Relaxed structures from a DFT study of SiMe3(OEt) adsorbed on bare α-MoO3(010)

They can include metastable forms and reference structures, such as a clean host or a free molecule. Learned potentials proposed many of the starting structures, and made any amorphous part.

A slab (C5H14Mo18O55Si), relaxed in r2SCAN+rVV10 with the first 27 atoms held:
93
Lattice="11.0355 0 0 0 11.7096 0 0 0 30" pbc="T T F"
O 2.753 3.767 5
O 6.432 3.767 5
O 10.111 3.767 5
O 2.753 7.671 5
O 6.432 7.671 5
O 10.111 7.671 5
O 2.753 11.574 5
O 6.432 11.574 5
O 10.111 11.574 5
Mo 2.754 3.602 6.657
Mo 6.432 3.602 6.657
Mo 10.111 3.602 6.657
Mo 2.754 7.505 6.657
Mo 6.432 7.505 6.657
Mo 10.111 7.505 6.657
Mo 2.754 11.409 6.657
Mo 6.432 11.409 6.657
Mo 10.111 11.409 6.657
O 2.754 1.868 6.876
O 6.432 1.868 6.876
O 10.111 1.868 6.876
O 2.754 5.771 6.876
O 6.432 5.771 6.876
O 10.111 5.771 6.876
O 2.754 9.674 6.876
O 6.432 9.674 6.876
O 10.111 9.674 6.876
O 0.914 3.898 7.192
O 4.593 3.9 7.192
O 8.272 3.899 7.191
O 0.913 7.806 7.197
O 4.593 7.803 7.188
O 8.273 7.806 7.197
O 0.914 11.704 7.198
O 4.592 11.707 7.192
O 8.273 11.704 7.197
O 2.756 3.895 9.024
O 6.43 3.897 9.027
O 10.112 3.896 9.038
O 2.759 7.803 9.015
O 6.429 7.801 9.017
O 10.111 7.802 9.045
O 2.753 11.704 9.034
O 6.431 11.705 9.021
O 10.112 11.703 9.048
O 0.914 2.028 9.345
O 4.593 2.026 9.344
O 8.273 2.035 9.339
O 0.916 5.927 9.315
O 4.592 5.93 9.34
O 8.271 5.927 9.316
O 4.594 9.835 9.341
O 0.916 9.833 9.378
O 8.27 9.829 9.372
Mo 0.917 0.294 9.579
Mo 4.594 0.291 9.567
Mo 8.268 0.298 9.563
Mo 0.918 4.196 9.561
Mo 4.593 4.195 9.565
Mo 8.27 4.196 9.564
Mo 0.921 8.092 9.565
Mo 4.594 8.1 9.561
Mo 8.267 8.09 9.565
O 4.6 0.126 11.225
O 8.235 0.144 11.22
O 0.935 0.152 11.24
O 4.59 4.034 11.223
O 0.94 4.056 11.221
O 8.254 4.059 11.224
O 0.967 7.883 11.217
O 4.595 7.935 11.219
O 8.227 7.888 11.219
H 9.954 9.959 12.03
H 10.074 2.029 12.364
H 6.945 10.226 12.831
H 10.101 8.547 13.082
C 10.168 9.636 13.053
H 0.167 9.905 13.276
C 10.132 2.32 13.416
H 11.018 2.941 13.552
H 9.246 2.911 13.651
C 7.207 9.917 13.844
H 7.071 8.835 13.912
H 0.041 0.491 14.032
O 9.005 0.336 14.138
C 10.196 1.092 14.296
Si 8.956 10.399 14.256
H 6.5 10.391 14.529
H 10.3 1.384 15.348
C 9.415 9.864 15.985
H 9.382 8.776 16.086
H 10.427 10.185 16.243
H 8.732 10.289 16.724

A slab (C5H14Mo18O55Si), relaxed in r2SCAN+rVV10 with the first 27 atoms held:
93
Lattice="11.0355 0 0 0 11.7096 0 0 0 30" pbc="T T F"
O 2.753 3.767 5
O 6.432 3.767 5
O 10.111 3.767 5
O 2.753 7.671 5
O 6.432 7.671 5
O 10.111 7.671 5
O 2.753 11.574 5
O 6.432 11.574 5
O 10.111 11.574 5
Mo 2.754 3.602 6.657
Mo 6.432 3.602 6.657
Mo 10.111 3.602 6.657
Mo 2.754 7.505 6.657
Mo 6.432 7.505 6.657
Mo 10.111 7.505 6.657
Mo 2.754 11.409 6.657
Mo 6.432 11.409 6.657
Mo 10.111 11.409 6.657
O 2.754 1.868 6.876
O 6.432 1.868 6.876
O 10.111 1.868 6.876
O 2.754 5.771 6.876
O 6.432 5.771 6.876
O 10.111 5.771 6.876
O 2.754 9.674 6.876
O 6.432 9.674 6.876
O 10.111 9.674 6.876
O 0.917 -0.001 7.2
O 0.915 3.896 7.194
O 4.593 3.9 7.193
O 8.272 3.899 7.194
O 0.916 7.804 7.193
O 4.592 7.804 7.197
O 8.271 7.802 7.191
O 4.591 11.704 7.194
O 8.271 11.707 7.188
O 2.752 3.897 9.034
O 6.434 3.897 9.031
O 10.112 3.898 9.032
O 2.755 7.8 9.037
O 6.432 7.801 9.028
O 10.107 7.798 9.02
O 6.436 11.705 9.025
O 10.106 11.705 9.008
O 2.756 11.704 9.051
O 4.593 2.031 9.334
O 8.273 2.029 9.346
O 0.914 5.932 9.315
O 4.594 5.926 9.336
O 8.271 5.929 9.344
O 0.913 9.825 9.331
O 8.272 9.832 9.337
O 0.911 2.031 9.38
O 4.594 9.834 9.368
Mo 0.909 0.289 9.559
Mo 4.599 0.297 9.575
Mo 8.274 0.292 9.562
Mo 0.915 4.201 9.566
Mo 4.595 4.192 9.566
Mo 8.273 4.194 9.57
Mo 0.911 8.093 9.559
Mo 4.594 8.095 9.57
Mo 8.271 8.098 9.562
O 0.849 0.076 11.209
O 8.284 0.12 11.22
O 4.643 0.158 11.232
O 4.599 4.035 11.226
O 8.274 4.034 11.228
O 0.913 4.079 11.228
O 0.887 7.923 11.218
O 4.608 7.91 11.226
O 8.276 7.937 11.221
H 2.729 10.084 12.053
H 10.83 2.117 12.504
H 2.714 3.204 13.044
C 2.802 9.86 13.121
H 2.564 8.806 13.268
H 3.832 10.038 13.431
H 10.151 0.893 13.581
C 10.725 1.822 13.55
H 0.82 10.575 13.561
O 2.22 0.388 13.734
C 1.852 10.737 13.903
H 10.129 2.592 14.049
C 2.42 3.139 14.093
H 1.895 4.063 14.347
Si 1.355 1.645 14.383
H 3.333 3.091 14.69
H 1.891 10.472 14.968
C 1.082 1.345 16.207
H 0.428 0.488 16.385
H 2.026 1.161 16.725
H 0.611 2.214 16.673

A slab (C5H14Mo18O55Si), relaxed in r2SCAN+rVV10 with the first 27 atoms held:
93
Lattice="11.0355 0 0 0 11.7096 0 0 0 30" pbc="T T F"
O 2.753 3.767 5
O 6.432 3.767 5
O 10.111 3.767 5
O 2.753 7.671 5
O 6.432 7.671 5
O 10.111 7.671 5
O 2.753 11.574 5
O 6.432 11.574 5
O 10.111 11.574 5
Mo 2.754 3.602 6.657
Mo 6.432 3.602 6.657
Mo 10.111 3.602 6.657
Mo 2.754 7.505 6.657
Mo 6.432 7.505 6.657
Mo 10.111 7.505 6.657
Mo 2.754 11.409 6.657
Mo 6.432 11.409 6.657
Mo 10.111 11.409 6.657
O 2.754 1.868 6.876
O 6.432 1.868 6.876
O 10.111 1.868 6.876
O 2.754 5.771 6.876
O 6.432 5.771 6.876
O 10.111 5.771 6.876
O 2.754 9.674 6.876
O 6.432 9.674 6.876
O 10.111 9.674 6.876
O 4.595 0 7.196
O 0.913 3.898 7.194
O 4.594 3.896 7.194
O 8.271 3.897 7.198
O 0.914 7.803 7.193
O 4.593 7.804 7.19
O 8.272 7.802 7.192
O 0.914 11.708 7.19
O 8.271 11.708 7.196
O 2.753 3.897 9.023
O 6.431 3.896 9.05
O 10.111 3.896 9.039
O 2.753 7.798 9.028
O 6.433 7.799 9.027
O 10.111 7.799 9.03
O 2.753 11.706 9.01
O 6.431 11.707 9.04
O 10.115 11.705 9.022
O 0.914 5.93 9.335
O 4.595 5.933 9.323
O 8.271 5.929 9.341
O 0.915 9.831 9.333
O 4.593 9.829 9.326
O 8.272 9.83 9.33
O 0.915 2.027 9.356
O 4.592 2.027 9.379
O 8.272 2.029 9.366
Mo 0.918 0.289 9.561
Mo 4.588 0.286 9.565
Mo 8.277 0.288 9.562
Mo 0.916 4.197 9.567
Mo 4.588 4.202 9.572
Mo 8.272 4.196 9.578
Mo 0.915 8.097 9.563
Mo 4.593 8.096 9.561
Mo 8.271 8.097 9.564
O 0.941 0.105 11.216
O 4.543 0.081 11.217
O 8.301 0.098 11.215
O 0.936 4.047 11.227
O 4.55 4.076 11.232
O 8.284 4.052 11.238
O 0.916 7.937 11.221
O 4.594 7.939 11.22
O 8.268 7.941 11.223
H 6.523 1.904 12.098
H 9.962 2.176 12.448
H 6.717 10.515 12.782
H 5.065 2.003 13.089
C 6.156 2.053 13.116
H 6.426 3.069 13.415
H 11.002 1.188 13.483
C 10.378 2.082 13.454
H 11.003 2.955 13.649
H 5.292 10.615 13.821
C 6.376 10.75 13.792
O 8.505 0.804 14.236
Si 6.854 0.769 14.286
H 8.63 2.876 14.42
C 9.264 1.98 14.472
H 6.825 10.021 14.471
H 9.679 1.935 15.486
C 6.25 1.151 16.012
H 5.159 1.129 16.063
H 6.573 2.143 16.337
H 6.633 0.424 16.732

A slab (C5H14Mo18O55Si), relaxed in r2SCAN+rVV10 with the first 27 atoms held:
93
Lattice="11.0355 0 0 0 11.7096 0 0 0 30" pbc="T T F"
O 2.753 3.767 5
O 6.432 3.767 5
O 10.111 3.767 5
O 2.753 7.671 5
O 6.432 7.671 5
O 10.111 7.671 5
O 2.753 11.574 5
O 6.432 11.574 5
O 10.111 11.574 5
Mo 2.754 3.602 6.657
Mo 6.432 3.602 6.657
Mo 10.111 3.602 6.657
Mo 2.754 7.505 6.657
Mo 6.432 7.505 6.657
Mo 10.111 7.505 6.657
Mo 2.754 11.409 6.657
Mo 6.432 11.409 6.657
Mo 10.111 11.409 6.657
O 2.754 1.868 6.876
O 6.432 1.868 6.876
O 10.111 1.868 6.876
O 2.754 5.771 6.876
O 6.432 5.771 6.876
O 10.111 5.771 6.876
O 2.754 9.674 6.876
O 6.432 9.674 6.876
O 10.111 9.674 6.876
O 0.915 3.9 7.192
O 4.593 3.901 7.192
O 8.271 3.901 7.19
O 0.913 7.804 7.198
O 4.593 7.804 7.19
O 8.273 7.805 7.197
O 0.914 11.703 7.196
O 4.593 11.705 7.193
O 8.273 11.703 7.197
O 2.754 3.894 9.028
O 6.431 3.896 9.026
O 10.111 3.896 9.025
O 2.757 7.803 9.019
O 6.43 7.802 9.018
O 10.111 7.803 9.047
O 2.755 11.704 9.033
O 6.431 11.704 9.025
O 10.11 11.701 9.047
O 0.913 2.025 9.33
O 4.594 2.027 9.334
O 8.271 2.03 9.313
O 0.916 5.927 9.333
O 4.592 5.929 9.335
O 8.271 5.926 9.332
O 0.916 9.835 9.372
O 4.594 9.836 9.355
O 8.269 9.833 9.383
Mo 0.917 0.293 9.575
Mo 4.593 0.293 9.566
Mo 8.268 0.299 9.562
Mo 0.914 4.193 9.561
Mo 4.593 4.195 9.562
Mo 8.271 4.192 9.559
Mo 0.919 8.095 9.57
Mo 4.594 8.098 9.562
Mo 8.267 8.092 9.571
O 4.597 0.144 11.227
O 0.937 0.16 11.235
O 8.244 0.177 11.225
O 0.912 4.03 11.22
O 4.594 4.031 11.22
O 8.273 4.024 11.217
O 0.959 7.902 11.223
O 4.596 7.917 11.218
O 8.226 7.891 11.224
H 9.728 10.082 12.142
H 6.715 9.781 12.447
H 10.119 8.63 13.075
C 10.095 9.72 13.106
H 0.086 10.076 13.222
H 4.363 10.05 13.219
C 6.5 10.189 13.447
H 6.525 11.283 13.362
H 8.674 0.922 13.667
C 5.138 9.73 13.917
H 5.11 8.642 13.992
O 7.479 9.739 14.365
Si 9.021 10.311 14.521
C 9.03 0.467 14.593
H 10.045 0.833 14.766
H 4.919 10.15 14.9
H 8.404 0.832 15.411
H 9.585 8.489 16.085
C 9.638 9.58 16.114
H 10.677 9.86 16.303
H 9.038 9.92 16.959

A slab (C5H14Mo18O55Si), relaxed in r2SCAN+rVV10 with the first 27 atoms held:
93
Lattice="11.0355 0 0 0 11.7096 0 0 0 30" pbc="T T F"
O 2.753 3.767 5
O 6.432 3.767 5
O 10.111 3.767 5
O 2.753 7.671 5
O 6.432 7.671 5
O 10.111 7.671 5
O 2.753 11.574 5
O 6.432 11.574 5
O 10.111 11.574 5
Mo 2.754 3.602 6.657
Mo 6.432 3.602 6.657
Mo 10.111 3.602 6.657
Mo 2.754 7.505 6.657
Mo 6.432 7.505 6.657
Mo 10.111 7.505 6.657
Mo 2.754 11.409 6.657
Mo 6.432 11.409 6.657
Mo 10.111 11.409 6.657
O 2.754 1.868 6.876
O 6.432 1.868 6.876
O 10.111 1.868 6.876
O 2.754 5.771 6.876
O 6.432 5.771 6.876
O 10.111 5.771 6.876
O 2.754 9.674 6.876
O 6.432 9.674 6.876
O 10.111 9.674 6.876
O 4.58 11.698 7.148
O 0.912 3.873 7.203
O 4.589 3.897 7.18
O 8.279 3.888 7.191
O 0.915 7.823 7.19
O 4.587 7.803 7.188
O 8.272 7.8 7.178
O 8.288 11.7 7.154
O 0.916 0.021 7.335
O 6.439 0.022 8.972
O 2.72 3.881 9.007
O 6.43 3.934 9.021
O 6.425 7.785 9.022
O 2.741 7.87 9.018
O 10.11 7.85 8.996
O 2.802 11.659 8.993
O 10.083 11.674 8.995
O 10.152 3.873 9.059
O 0.914 5.959 9.233
O 4.585 2.039 9.307
O 8.314 5.892 9.339
O 8.25 9.807 9.339
Mo 0.929 0.194 9.417
O 8.278 2.023 9.389
O 4.546 5.894 9.361
O 4.621 9.823 9.387
O 0.89 9.845 9.519
Mo 8.27 0.236 9.564
Mo 4.617 0.269 9.553
Mo 4.591 4.133 9.573
Mo 8.266 4.133 9.588
Mo 0.925 4.24 9.558
Mo 0.899 8.042 9.571
Mo 8.262 8.048 9.567
Mo 4.589 8.057 9.578
O 0.939 1.9 9.661
O 8.252 0.05 11.225
O 4.651 0.179 11.222
O 4.587 3.983 11.237
O 0.981 4.216 11.23
O 0.879 7.774 11.22
O 4.561 7.909 11.242
O 8.284 7.918 11.231
H 2.675 10.303 11.153
H 10.123 2.071 11.292
O 8.215 4.045 11.253
O 1.118 11.64 11.529
C 2.026 10.572 11.977
H 2.392 2.42 12.214
H 1.435 9.715 12.284
C 10.258 2.007 12.369
H 10.6 2.982 12.712
H 9.275 1.817 12.802
H 2.623 10.959 12.799
Si 0.387 0.696 12.932
H 3.587 1.751 13.324
C 2.598 2.212 13.271
H 9.926 10.493 13.269
H 3.29 4.187 13.707
O 1.654 1.249 13.782
C 10.617 11.059 13.898
H 1.563 3.953 14.001
C 2.544 3.483 14.08
H 0.297 10.371 14.348
H 10.031 11.504 14.705
H 2.75 3.274 15.13

A slab (C5H14Mo18O55Si), relaxed in r2SCAN+rVV10 with the first 27 atoms held:
93
Lattice="11.0355 0 0 0 11.7096 0 0 0 30" pbc="T T F"
O 2.753 3.767 5
O 6.432 3.767 5
O 10.111 3.767 5
O 2.753 7.671 5
O 6.432 7.671 5
O 10.111 7.671 5
O 2.753 11.574 5
O 6.432 11.574 5
O 10.111 11.574 5
Mo 2.754 3.602 6.657
Mo 6.432 3.602 6.657
Mo 10.111 3.602 6.657
Mo 2.754 7.505 6.657
Mo 6.432 7.505 6.657
Mo 10.111 7.505 6.657
Mo 2.754 11.409 6.657
Mo 6.432 11.409 6.657
Mo 10.111 11.409 6.657
O 2.754 1.868 6.876
O 6.432 1.868 6.876
O 10.111 1.868 6.876
O 2.754 5.771 6.876
O 6.432 5.771 6.876
O 10.111 5.771 6.876
O 2.754 9.674 6.876
O 6.432 9.674 6.876
O 10.111 9.674 6.876
O 8.283 11.697 7.146
O 0.917 3.873 7.205
O 4.586 3.888 7.191
O 8.276 3.895 7.181
O 0.915 7.822 7.192
O 4.592 7.8 7.178
O 8.278 7.803 7.187
O 4.577 11.7 7.156
O 0.915 0.019 7.332
O 6.427 0.025 8.974
O 6.434 3.932 9.02
O 10.146 3.881 9.014
O 6.439 7.788 9.019
O 2.754 7.855 9.001
O 10.125 7.877 9.021
O 2.778 11.675 8.995
O 10.065 11.658 8.981
O 2.714 3.873 9.056
O 8.281 2.034 9.317
O 4.551 5.893 9.341
O 0.916 5.957 9.252
O 4.614 9.809 9.337
Mo 0.895 0.18 9.413
O 4.584 2.021 9.391
O 8.317 5.896 9.356
O 8.243 9.824 9.383
O 0.94 9.852 9.535
Mo 4.595 0.234 9.563
Mo 8.249 0.261 9.556
Mo 4.599 4.133 9.588
Mo 8.273 4.133 9.572
Mo 0.907 4.233 9.565
Mo 0.931 8.037 9.581
Mo 4.603 8.049 9.567
Mo 8.275 8.055 9.576
O 0.891 1.89 9.664
O 4.625 0.045 11.224
O 8.235 0.164 11.225
O 8.271 3.993 11.236
O 0.869 4.192 11.238
O 0.943 7.777 11.23
O 4.585 7.922 11.232
O 8.302 7.911 11.24
H 10.245 10.213 11.183
H 2.675 2.216 11.348
O 4.646 4.042 11.253
O 0.655 11.675 11.521
C 10.865 10.559 12.002
H 10.138 2.471 12.206
C 2.56 1.997 12.406
H 0.483 9.767 12.351
H 3.445 1.451 12.728
Si 1.027 1.076 12.835
H 10.227 10.916 12.806
H 2.543 2.957 12.928
C 10.523 2.036 13.129
H 2.932 10.857 13.27
H 9.737 1.414 13.561
H 10.72 2.861 13.817
O 1.27 0.097 14.112
C 2.394 10.919 14.225
H 1.994 9.925 14.443
H 3.734 0.652 15.101
C 3.319 11.379 15.326
H 4.145 10.675 15.439
H 2.78 11.44 16.272

A slab (C5H14Mo18O55Si), relaxed in r2SCAN+rVV10 with the first 27 atoms held:
93
Lattice="11.0355 0 0 0 11.7096 0 0 0 30" pbc="T T F"
O 2.753 3.767 5
O 6.432 3.767 5
O 10.111 3.767 5
O 2.753 7.671 5
O 6.432 7.671 5
O 10.111 7.671 5
O 2.753 11.574 5
O 6.432 11.574 5
O 10.111 11.574 5
Mo 2.754 3.602 6.657
Mo 6.432 3.602 6.657
Mo 10.111 3.602 6.657
Mo 2.754 7.505 6.657
Mo 6.432 7.505 6.657
Mo 10.111 7.505 6.657
Mo 2.754 11.409 6.657
Mo 6.432 11.409 6.657
Mo 10.111 11.409 6.657
O 2.754 1.868 6.876
O 6.432 1.868 6.876
O 10.111 1.868 6.876
O 2.754 5.771 6.876
O 6.432 5.771 6.876
O 10.111 5.771 6.876
O 2.754 9.674 6.876
O 6.432 9.674 6.876
O 10.111 9.674 6.876
O 8.284 11.697 7.148
O 0.917 3.873 7.203
O 4.586 3.888 7.192
O 8.276 3.897 7.18
O 0.914 7.823 7.19
O 4.593 7.801 7.178
O 8.277 7.803 7.188
O 4.577 11.7 7.154
O 0.914 0.021 7.335
O 6.426 0.022 8.972
O 6.435 3.934 9.021
O 10.145 3.881 9.007
O 6.44 7.785 9.022
O 2.754 7.851 8.996
O 10.124 7.87 9.018
O 2.782 11.674 8.995
O 10.063 11.659 8.993
O 2.713 3.873 9.059
O 0.915 5.959 9.233
O 8.28 2.039 9.307
O 4.551 5.892 9.338
O 4.615 9.807 9.34
Mo 0.9 0.194 9.417
O 4.587 2.023 9.39
O 8.319 5.894 9.361
O 8.244 9.823 9.387
O 0.939 9.845 9.52
Mo 4.595 0.236 9.564
Mo 8.248 0.269 9.553
Mo 4.599 4.134 9.589
Mo 8.274 4.133 9.572
Mo 0.904 4.24 9.558
Mo 0.93 8.042 9.572
Mo 4.602 8.048 9.567
Mo 8.275 8.057 9.578
O 0.89 1.9 9.661
O 4.612 0.05 11.226
O 8.215 0.178 11.222
O 8.277 3.983 11.237
O 0.847 4.215 11.23
O 0.95 7.773 11.221
O 4.58 7.918 11.231
O 8.303 7.909 11.241
H 10.19 10.304 11.157
H 2.744 2.074 11.289
O 4.651 4.046 11.253
O 0.712 11.641 11.529
C 10.842 10.573 11.979
H 10.465 2.419 12.215
H 0.399 9.716 12.285
C 2.608 2.01 12.366
H 2.266 2.986 12.709
H 3.591 1.821 12.799
H 10.246 10.96 12.803
Si 1.444 0.701 12.931
H 9.278 1.754 13.335
C 10.266 2.216 13.274
H 2.945 10.501 13.27
H 9.578 4.192 13.707
O 0.178 1.254 13.782
C 2.252 11.066 13.898
H 0.27 3.959 13.992
C 10.325 3.49 14.078
H 1.539 10.376 14.348
H 2.836 11.514 14.705
H 10.125 3.284 15.13

A slab (C5H14Mo18O55Si), relaxed in r2SCAN+rVV10 with the first 27 atoms held:
93
Lattice="11.0355 0 0 0 11.7096 0 0 0 30" pbc="T T F"
O 2.753 3.767 5
O 6.432 3.767 5
O 10.111 3.767 5
O 2.753 7.671 5
O 6.432 7.671 5
O 10.111 7.671 5
O 2.753 11.574 5
O 6.432 11.574 5
O 10.111 11.574 5
Mo 2.754 3.602 6.657
Mo 6.432 3.602 6.657
Mo 10.111 3.602 6.657
Mo 2.754 7.505 6.657
Mo 6.432 7.505 6.657
Mo 10.111 7.505 6.657
Mo 2.754 11.409 6.657
Mo 6.432 11.409 6.657
Mo 10.111 11.409 6.657
O 2.754 1.868 6.876
O 6.432 1.868 6.876
O 10.111 1.868 6.876
O 2.754 5.771 6.876
O 6.432 5.771 6.876
O 10.111 5.771 6.876
O 2.754 9.674 6.876
O 6.432 9.674 6.876
O 10.111 9.674 6.876
O 4.576 11.708 7.15
O 8.284 11.704 7.136
O 0.917 3.87 7.22
O 4.585 3.89 7.193
O 8.275 3.898 7.18
O 0.914 7.804 7.201
O 4.592 7.805 7.172
O 8.277 7.808 7.181
O 0.917 0.004 7.326
O 6.432 0.018 8.944
O 6.433 3.927 9.017
O 10.116 3.883 9.01
O 6.438 7.767 9.005
O 2.784 7.862 9
O 10.091 7.879 9.022
O 2.836 11.685 9.042
O 10.008 11.665 9.013
O 2.742 3.869 9.061
O 8.252 2.046 9.316
O 0.917 5.923 9.309
O 4.568 5.915 9.325
O 8.297 5.919 9.342
O 4.667 9.83 9.328
Mo 0.891 0.097 9.406
O 4.622 2.029 9.406
O 8.194 9.842 9.385
O 0.931 9.852 9.472
Mo 4.613 0.27 9.576
Mo 8.235 0.302 9.564
O 0.891 1.852 9.551
Mo 0.903 4.161 9.566
Mo 4.596 4.179 9.579
Mo 8.272 4.179 9.561
Mo 0.928 7.952 9.593
Mo 4.603 8.089 9.554
Mo 8.271 8.093 9.567
O 4.682 0.048 11.235
O 8.202 0.185 11.235
O 8.288 4.021 11.224
O 0.849 4.084 11.232
O 4.627 4.076 11.245
O 0.949 7.793 11.248
O 4.574 7.938 11.218
O 8.305 7.918 11.23
H 10.235 10.184 11.166
H 2.649 2.163 11.31
O 0.641 11.645 11.523
C 10.822 10.55 12.001
H 10.126 2.417 12.305
C 2.562 1.952 12.373
H 0.419 9.762 12.398
H 3.458 1.412 12.679
Si 1.046 1.02 12.838
H 10.152 10.932 12.767
H 2.554 2.914 12.889
C 10.557 1.982 13.207
H 2.939 10.779 13.155
H 9.795 1.363 13.683
H 10.792 2.807 13.883
O 1.329 0.021 14.093
C 2.449 10.831 14.136
H 2.051 9.837 14.357
H 3.846 0.536 14.968
C 3.432 11.262 15.197
H 4.256 10.549 15.255
H 2.943 11.311 16.17
